Relaxed structures from a DFT study of the reaction GeCl4(g) → GeCl3* + Cl* (dissociative adsorption; GeCl3 goes to the Si atom and Cl to the Ge atom) at neighbouring atoms of two dimers in one row (bare Si and bare Ge) on otherwise H-covered Si(001)-2×1

They can include metastable forms and reference structures, such as a clean host or a free molecule. Learned potentials proposed many of the starting structures, and made any amorphous part.

A slab (Cl4Ge2H46Si111), relaxed in r2SCAN+rVV10 with the first 64 atoms held:
163
Lattice="15.3748 0 0 0 15.3748 0 0 0 27.5" pbc="T T F"
H 1.922 0.789 6
H 5.766 0.789 6
H 9.609 0.789 6
H 13.453 0.789 6
H 1.922 3.055 6
H 5.766 3.055 6
H 9.609 3.055 6
H 13.453 3.055 6
H 1.922 4.633 6
H 5.766 4.633 6
H 9.609 4.633 6
H 13.453 4.633 6
H 1.922 6.899 6
H 5.766 6.899 6
H 9.609 6.899 6
H 13.453 6.899 6
H 1.922 8.476 6
H 5.766 8.476 6
H 9.609 8.476 6
H 13.453 8.476 6
H 1.922 10.742 6
H 5.766 10.742 6
H 9.609 10.742 6
H 13.453 10.742 6
H 1.922 12.32 6
H 5.766 12.32 6
H 9.609 12.32 6
H 13.453 12.32 6
H 1.922 14.586 6
H 5.766 14.586 6
H 9.609 14.586 6
H 13.453 14.586 6
Si 1.922 1.922 6.968
Si 5.766 1.922 6.968
Si 9.609 1.922 6.968
Si 13.453 1.922 6.968
Si 1.922 5.766 6.968
Si 5.766 5.766 6.968
Si 9.609 5.766 6.968
Si 13.453 5.766 6.968
Si 1.922 9.609 6.968
Si 5.766 9.609 6.968
Si 9.609 9.609 6.968
Si 13.453 9.609 6.968
Si 1.922 13.453 6.968
Si 5.766 13.453 6.968
Si 9.609 13.453 6.968
Si 13.453 13.453 6.968
Si 0 1.922 8.327
Si 3.844 1.922 8.327
Si 7.687 1.922 8.327
Si 11.531 1.922 8.327
Si 0 5.766 8.327
Si 3.844 5.766 8.327
Si 7.687 5.766 8.327
Si 11.531 5.766 8.327
Si 0 9.609 8.327
Si 3.844 9.609 8.327
Si 7.687 9.609 8.327
Si 11.531 9.609 8.327
Si 0 13.453 8.327
Si 3.844 13.453 8.327
Si 7.687 13.453 8.327
Si 11.531 13.453 8.327
Si 3.881 0 9.686
Si 7.656 0 9.686
Si 11.566 -0.001 9.683
Si 15.343 0 9.684
Si 3.87 3.843 9.679
Si 7.65 3.845 9.682
Si 11.566 3.846 9.683
Si 15.344 3.844 9.682
Si 3.877 7.688 9.682
Si 7.659 7.688 9.686
Si 11.571 7.687 9.68
Si 15.346 7.687 9.682
Si 3.872 11.534 9.681
Si 7.649 11.529 9.688
Si 11.554 11.525 9.695
Si 15.339 11.533 9.682
Si 1.924 0 10.957
Si 1.922 3.844 10.961
Si 9.606 3.831 10.954
Si 1.924 7.69 10.96
Si 9.619 7.694 10.956
Si 1.919 11.537 10.955
Si 9.594 11.529 10.979
Si 9.613 15.358 10.956
Si 5.757 3.836 11.117
Si 13.457 3.839 11.122
Si 5.767 7.695 11.123
Si 13.459 7.692 11.123
Si 5.755 11.547 11.123
Si 13.453 11.54 11.123
Si 5.769 15.367 11.131
Si 13.455 15.371 11.124
Si 1.924 1.921 12.274
Si 9.615 1.909 12.266
Si 1.926 5.768 12.276
Si 9.63 5.769 12.265
Si 1.921 9.616 12.269
Si 9.625 9.59 12.313
Si 9.595 13.448 12.294
Si 1.924 13.455 12.276
Si 5.765 1.921 12.524
Si 13.456 1.918 12.524
Si 5.737 5.763 12.507
Si 13.47 5.763 12.514
Si 5.751 9.621 12.513
Si 13.465 9.619 12.519
Si 5.791 13.455 12.547
Si 13.443 13.456 12.534
Si 7.76 5.716 13.742
Si 0.111 1.92 13.766
Si 3.736 1.921 13.767
Si 7.802 1.913 13.753
Si 11.426 1.911 13.763
Si 0.114 5.767 13.767
Si 3.73 5.77 13.783
Si 11.448 5.758 13.76
Si 0.112 9.619 13.763
Si 3.73 9.622 13.764
Si 11.459 9.665 13.782
Si 7.745 9.769 13.792
Si 7.812 13.401 13.807
Si 11.414 13.437 13.777
Si 0.107 13.455 13.764
Si 3.743 13.455 13.763
Si 8.518 7.753 14.544
Si 10.874 7.711 14.941
Si 0.72 -0.001 14.987
Si 0.715 3.843 14.986
Si 3.123 3.839 14.99
Si 8.431 3.823 14.979
Si 10.832 3.84 14.981
Si 0.713 7.695 14.979
Si 3.119 7.704 14.986
Si 0.719 11.538 14.988
Si 3.127 11.54 14.989
Si 10.783 11.544 15.027
Si 3.128 15.373 14.986
Si 8.394 15.364 14.976
Si 10.804 15.368 14.984
Ge 8.295 11.555 15.346
H 0.184 0.003 16.38
H 3.663 0.003 16.38
H 7.87 0.026 16.374
H 11.341 0.009 16.377
H 0.18 3.845 16.38
H 3.652 3.833 16.386
H 7.878 3.82 16.361
H 11.357 3.849 16.379
H 0.18 7.693 16.374
H 3.63 7.725 16.386
H 11.203 7.688 16.394
H 0.18 11.531 16.38
H 3.665 11.531 16.382
H 11.459 11.538 16.36
Cl 5.844 5.886 17.363
Cl 7.517 8.92 17.551
Cl 9.197 5.972 18.213
Ge 7.337 6.977 18.407
Cl 6.813 7.127 20.45

A slab (Cl4Ge2H46Si111), relaxed in r2SCAN+rVV10 with the first 64 atoms held:
163
Lattice="15.3748 0 0 0 15.3748 0 0 0 27.5" pbc="T T F"
H 1.922 0.789 6
H 5.766 0.789 6
H 9.609 0.789 6
H 13.453 0.789 6
H 1.922 3.055 6
H 5.766 3.055 6
H 9.609 3.055 6
H 13.453 3.055 6
H 1.922 4.633 6
H 5.766 4.633 6
H 9.609 4.633 6
H 13.453 4.633 6
H 1.922 6.899 6
H 5.766 6.899 6
H 9.609 6.899 6
H 13.453 6.899 6
H 1.922 8.476 6
H 5.766 8.476 6
H 9.609 8.476 6
H 13.453 8.476 6
H 1.922 10.742 6
H 5.766 10.742 6
H 9.609 10.742 6
H 13.453 10.742 6
H 1.922 12.32 6
H 5.766 12.32 6
H 9.609 12.32 6
H 13.453 12.32 6
H 1.922 14.586 6
H 5.766 14.586 6
H 9.609 14.586 6
H 13.453 14.586 6
Si 1.922 1.922 6.968
Si 5.766 1.922 6.968
Si 9.609 1.922 6.968
Si 13.453 1.922 6.968
Si 1.922 5.766 6.968
Si 5.766 5.766 6.968
Si 9.609 5.766 6.968
Si 13.453 5.766 6.968
Si 1.922 9.609 6.968
Si 5.766 9.609 6.968
Si 9.609 9.609 6.968
Si 13.453 9.609 6.968
Si 1.922 13.453 6.968
Si 5.766 13.453 6.968
Si 9.609 13.453 6.968
Si 13.453 13.453 6.968
Si 0 1.922 8.327
Si 3.844 1.922 8.327
Si 7.687 1.922 8.327
Si 11.531 1.922 8.327
Si 0 5.766 8.327
Si 3.844 5.766 8.327
Si 7.687 5.766 8.327
Si 11.531 5.766 8.327
Si 0 9.609 8.327
Si 3.844 9.609 8.327
Si 7.687 9.609 8.327
Si 11.531 9.609 8.327
Si 0 13.453 8.327
Si 3.844 13.453 8.327
Si 7.687 13.453 8.327
Si 11.531 13.453 8.327
Si 3.876 0.001 9.682
Si 7.656 0 9.684
Si 11.567 0.001 9.68
Si 15.344 0.001 9.682
Si 3.875 3.843 9.682
Si 7.655 3.844 9.683
Si 11.568 3.843 9.681
Si 15.343 3.843 9.683
Si 3.875 7.687 9.682
Si 7.656 7.689 9.687
Si 11.559 7.688 9.687
Si 15.342 7.687 9.682
Si 3.876 11.531 9.685
Si 7.656 11.53 9.688
Si 11.558 11.53 9.689
Si 15.34 11.531 9.684
Si 1.922 0 10.957
Si 9.613 0.001 10.955
Si 1.922 3.844 10.958
Si 9.613 3.842 10.952
Si 1.921 7.687 10.957
Si 9.606 7.695 10.972
Si 1.921 11.531 10.958
Si 9.605 11.528 10.973
Si 5.763 0.002 11.122
Si 13.456 0.003 11.12
Si 5.763 3.841 11.122
Si 13.455 3.842 11.124
Si 5.762 7.685 11.123
Si 13.453 7.684 11.122
Si 5.765 11.531 11.127
Si 13.452 11.532 11.126
Si 1.922 1.922 12.274
Si 9.613 1.922 12.269
Si 1.921 5.766 12.274
Si 9.613 5.764 12.271
Si 1.919 9.609 12.273
Si 9.612 9.612 12.31
Si 1.921 13.454 12.273
Si 9.613 13.455 12.278
Si 5.765 1.922 12.525
Si 13.453 1.921 12.526
Si 5.758 5.763 12.521
Si 13.455 5.763 12.524
Si 5.751 9.606 12.525
Si 13.457 9.604 12.522
Si 5.759 13.456 12.523
Si 13.455 13.461 12.52
Si 0.109 1.922 13.766
Si 3.735 1.922 13.768
Si 7.799 1.925 13.759
Si 11.421 1.92 13.767
Si 7.788 5.745 13.754
Si 0.109 5.765 13.767
Si 3.732 5.765 13.769
Si 11.426 5.761 13.764
Si 0.107 9.607 13.765
Si 3.727 9.608 13.772
Si 7.761 9.585 13.785
Si 11.444 9.608 13.782
Si 0.106 13.456 13.763
Si 3.732 13.454 13.769
Si 7.786 13.482 13.755
Si 11.431 13.46 13.765
Si 8.422 7.665 14.923
Si 0.717 0 14.987
Si 3.125 0.001 14.989
Si 8.401 0.013 14.985
Si 10.809 0.001 14.99
Si 0.717 3.843 14.987
Si 3.125 3.843 14.987
Si 8.405 3.838 14.984
Si 10.813 3.842 14.985
Si 0.715 7.686 14.987
Si 3.124 7.686 14.991
Si 10.819 7.681 14.983
Si 0.707 11.532 14.98
Si 3.113 11.533 14.984
Ge 8.417 11.538 14.994
Si 10.869 11.537 14.988
H 0.179 -0.001 16.38
H 3.661 0 16.382
H 7.855 0.021 16.374
H 11.343 0.002 16.385
H 0.181 3.843 16.38
H 3.661 3.844 16.381
H 7.865 3.838 16.376
H 11.347 3.843 16.38
H 0.177 7.687 16.38
H 3.659 7.688 16.384
H 11.336 7.665 16.384
H 0.174 11.532 16.375
H 3.625 11.535 16.386
H 11.401 11.55 16.382
Cl 6.085 11.202 17.903
Cl 9.14 9.569 18.093
Cl 9.002 13.031 18.378
Ge 8.003 11.211 18.804
Cl 7.777 11.032 20.9

A slab (Cl4Ge2H46Si111), relaxed in r2SCAN+rVV10 with the first 64 atoms held:
163
Lattice="15.3748 0 0 0 15.3748 0 0 0 27.5" pbc="T T F"
H 1.922 0.789 6
H 5.766 0.789 6
H 9.609 0.789 6
H 13.453 0.789 6
H 1.922 3.055 6
H 5.766 3.055 6
H 9.609 3.055 6
H 13.453 3.055 6
H 1.922 4.633 6
H 5.766 4.633 6
H 9.609 4.633 6
H 13.453 4.633 6
H 1.922 6.899 6
H 5.766 6.899 6
H 9.609 6.899 6
H 13.453 6.899 6
H 1.922 8.476 6
H 5.766 8.476 6
H 9.609 8.476 6
H 13.453 8.476 6
H 1.922 10.742 6
H 5.766 10.742 6
H 9.609 10.742 6
H 13.453 10.742 6
H 1.922 12.32 6
H 5.766 12.32 6
H 9.609 12.32 6
H 13.453 12.32 6
H 1.922 14.586 6
H 5.766 14.586 6
H 9.609 14.586 6
H 13.453 14.586 6
Si 1.922 1.922 6.968
Si 5.766 1.922 6.968
Si 9.609 1.922 6.968
Si 13.453 1.922 6.968
Si 1.922 5.766 6.968
Si 5.766 5.766 6.968
Si 9.609 5.766 6.968
Si 13.453 5.766 6.968
Si 1.922 9.609 6.968
Si 5.766 9.609 6.968
Si 9.609 9.609 6.968
Si 13.453 9.609 6.968
Si 1.922 13.453 6.968
Si 5.766 13.453 6.968
Si 9.609 13.453 6.968
Si 13.453 13.453 6.968
Si 0 1.922 8.327
Si 3.844 1.922 8.327
Si 7.687 1.922 8.327
Si 11.531 1.922 8.327
Si 0 5.766 8.327
Si 3.844 5.766 8.327
Si 7.687 5.766 8.327
Si 11.531 5.766 8.327
Si 0 9.609 8.327
Si 3.844 9.609 8.327
Si 7.687 9.609 8.327
Si 11.531 9.609 8.327
Si 0 13.453 8.327
Si 3.844 13.453 8.327
Si 7.687 13.453 8.327
Si 11.531 13.453 8.327
Si 3.877 0 9.684
Si 7.655 -0.001 9.687
Si 11.568 0 9.681
Si 15.347 0 9.684
Si 3.874 3.843 9.681
Si 7.654 3.844 9.683
Si 11.571 3.844 9.679
Si 15.345 3.844 9.683
Si 3.873 7.687 9.683
Si 7.652 7.688 9.685
Si 11.563 7.689 9.684
Si 15.342 7.686 9.681
Si 3.874 11.531 9.687
Si 7.652 11.531 9.688
Si 11.558 11.53 9.689
Si 15.342 11.532 9.685
Si 9.616 3.844 10.945
Si 9.615 0.004 10.955
Si 1.923 3.842 10.96
Si 1.92 7.685 10.958
Si 9.607 7.691 10.959
Si 1.921 11.532 10.963
Si 9.602 11.532 10.971
Si 1.925 15.371 10.963
Si 5.764 -0.001 11.129
Si 13.457 0.003 11.122
Si 5.761 3.84 11.12
Si 13.457 3.843 11.123
Si 5.761 7.686 11.124
Si 13.454 7.683 11.121
Si 5.763 11.536 11.132
Si 13.451 11.532 11.127
Si 1.925 1.92 12.275
Si 9.619 1.928 12.264
Si 1.924 5.764 12.275
Si 9.622 5.763 12.261
Si 1.914 9.606 12.272
Si 9.601 9.607 12.293
Si 1.93 13.451 12.285
Si 9.618 13.461 12.28
Si 5.763 1.923 12.526
Si 13.458 1.924 12.525
Si 5.755 5.761 12.519
Si 13.46 5.763 12.525
Si 5.74 9.609 12.528
Si 13.455 9.603 12.519
Si 5.754 13.455 12.541
Si 13.458 13.459 12.524
Si 7.803 1.933 13.747
Si 7.796 5.737 13.732
Si 0.111 1.921 13.767
Si 3.734 1.918 13.772
Si 11.427 1.925 13.761
Si 0.113 5.762 13.768
Si 3.733 5.763 13.774
Si 11.429 5.761 13.763
Si 0.103 9.603 13.766
Si 3.716 9.606 13.773
Si 7.763 9.565 13.777
Si 11.431 9.598 13.769
Si 3.731 13.446 13.799
Si 0.109 13.455 13.767
Si 7.796 13.507 13.76
Si 11.434 13.469 13.775
Si 0.714 0.001 14.99
Si 3.122 0.002 15.002
Si 8.416 0.039 14.994
Si 10.821 0.015 14.998
Si 0.719 3.841 14.989
Si 3.127 3.84 14.992
Si 8.408 3.841 14.982
Si 10.815 3.843 14.985
Si 8.411 7.637 14.958
Si 0.716 7.684 14.99
Si 3.125 7.683 14.996
Si 10.822 7.677 14.988
Si 0.698 11.527 14.984
Si 3.103 11.518 15.003
Ge 8.442 11.532 14.967
Si 10.89 11.53 14.993
H 0.171 0.002 16.38
H 3.644 0.02 16.399
H 11.366 0.026 16.386
H 7.867 0.089 16.374
H 0.18 3.841 16.381
H 3.662 3.842 16.385
H 7.857 3.849 16.367
H 11.352 3.846 16.378
H 0.173 7.683 16.38
H 3.662 7.69 16.388
H 11.317 7.675 16.395
H 0.154 11.525 16.373
H 3.603 11.478 16.405
H 11.393 11.517 16.395
Cl 7.638 7.543 16.882
Cl 5.883 13.284 17.095
Ge 7.66 12.041 17.222
Cl 9.167 13.295 18.143
Cl 7.18 10.557 18.692

A slab (Cl4Ge2H46Si111), relaxed in r2SCAN+rVV10 with the first 64 atoms held:
163
Lattice="15.3748 0 0 0 15.3748 0 0 0 27.5" pbc="T T F"
H 1.922 0.789 6
H 5.766 0.789 6
H 9.609 0.789 6
H 13.453 0.789 6
H 1.922 3.055 6
H 5.766 3.055 6
H 9.609 3.055 6
H 13.453 3.055 6
H 1.922 4.633 6
H 5.766 4.633 6
H 9.609 4.633 6
H 13.453 4.633 6
H 1.922 6.899 6
H 5.766 6.899 6
H 9.609 6.899 6
H 13.453 6.899 6
H 1.922 8.476 6
H 5.766 8.476 6
H 9.609 8.476 6
H 13.453 8.476 6
H 1.922 10.742 6
H 5.766 10.742 6
H 9.609 10.742 6
H 13.453 10.742 6
H 1.922 12.32 6
H 5.766 12.32 6
H 9.609 12.32 6
H 13.453 12.32 6
H 1.922 14.586 6
H 5.766 14.586 6
H 9.609 14.586 6
H 13.453 14.586 6
Si 1.922 1.922 6.968
Si 5.766 1.922 6.968
Si 9.609 1.922 6.968
Si 13.453 1.922 6.968
Si 1.922 5.766 6.968
Si 5.766 5.766 6.968
Si 9.609 5.766 6.968
Si 13.453 5.766 6.968
Si 1.922 9.609 6.968
Si 5.766 9.609 6.968
Si 9.609 9.609 6.968
Si 13.453 9.609 6.968
Si 1.922 13.453 6.968
Si 5.766 13.453 6.968
Si 9.609 13.453 6.968
Si 13.453 13.453 6.968
Si 0 1.922 8.327
Si 3.844 1.922 8.327
Si 7.687 1.922 8.327
Si 11.531 1.922 8.327
Si 0 5.766 8.327
Si 3.844 5.766 8.327
Si 7.687 5.766 8.327
Si 11.531 5.766 8.327
Si 0 9.609 8.327
Si 3.844 9.609 8.327
Si 7.687 9.609 8.327
Si 11.531 9.609 8.327
Si 0 13.453 8.327
Si 3.844 13.453 8.327
Si 7.687 13.453 8.327
Si 11.531 13.453 8.327
Si 3.874 0.001 9.682
Si 7.653 -0.001 9.686
Si 11.564 0 9.681
Si 15.342 0.001 9.682
Si 3.877 3.843 9.682
Si 7.654 3.844 9.683
Si 11.571 3.843 9.678
Si 15.349 3.843 9.681
Si 3.875 7.688 9.684
Si 7.653 7.689 9.688
Si 11.566 7.688 9.681
Si 15.346 7.688 9.684
Si 3.875 11.53 9.688
Si 7.649 11.53 9.688
Si 11.555 11.529 9.69
Si 15.344 11.531 9.683
Si 9.617 3.839 10.944
Si 1.92 0.004 10.957
Si 1.926 3.846 10.96
Si 1.924 7.692 10.963
Si 9.613 7.685 10.956
Si 1.921 11.532 10.964
Si 9.597 11.522 10.973
Si 9.611 15.373 10.957
Si 5.761 0.003 11.126
Si 13.451 0.004 11.121
Si 5.764 3.843 11.124
Si 13.461 3.841 11.117
Si 5.76 7.689 11.129
Si 13.455 7.686 11.121
Si 5.764 11.528 11.138
Si 13.452 11.534 11.12
Si 1.925 1.924 12.275
Si 9.617 1.924 12.266
Si 1.929 5.769 12.276
Si 9.627 5.758 12.259
Si 1.926 9.612 12.285
Si 9.602 9.594 12.295
Si 1.917 13.459 12.273
Si 9.605 13.452 12.28
Si 5.764 1.924 12.529
Si 13.46 1.925 12.522
Si 5.76 5.765 12.525
Si 13.469 5.76 12.515
Si 5.743 9.605 12.546
Si 13.458 9.611 12.515
Si 5.745 13.458 12.532
Si 13.449 13.458 12.519
Si 7.805 5.739 13.737
Si 11.443 5.752 13.75
Si 0.112 1.926 13.766
Si 3.734 1.924 13.773
Si 7.804 1.932 13.753
Si 11.43 1.927 13.759
Si 0.116 5.766 13.766
Si 3.735 5.772 13.777
Si 7.773 9.548 13.787
Si 0.103 9.608 13.764
Si 3.721 9.621 13.805
Si 11.437 9.608 13.766
Si 0.099 13.463 13.759
Si 3.718 13.459 13.778
Si 7.779 13.507 13.76
Si 11.423 13.46 13.77
Si 0.712 0.004 14.988
Si 3.12 0.006 14.998
Si 8.42 0.033 14.993
Si 10.824 0.011 14.985
Si 0.719 3.846 14.988
Si 3.128 3.847 14.992
Si 8.414 3.841 14.984
Si 10.822 3.844 14.985
Si 8.465 7.622 14.974
Si 0.711 7.689 14.99
Si 3.12 7.688 15.007
Si 10.864 7.674 14.968
Si 0.685 11.539 14.974
Ge 8.417 11.533 14.958
Si 10.87 11.531 15.007
Si 3.085 11.552 15.004
H 0.167 0.003 16.377
H 3.651 0.007 16.392
H 11.362 0.011 16.377
H 7.903 0.068 16.387
H 0.179 3.846 16.379
H 3.662 3.845 16.385
H 7.867 3.846 16.371
H 11.362 3.847 16.375
H 0.163 7.685 16.378
H 3.644 7.671 16.403
H 11.361 7.669 16.374
H 0.14 11.54 16.364
H 11.368 11.531 16.411
H 3.554 11.598 16.412
Cl 7.889 7.403 16.956
Ge 7.271 11.53 17.109
Cl 5.753 9.994 17.208
Cl 6.138 13.346 17.442
Cl 8.527 11.263 18.833
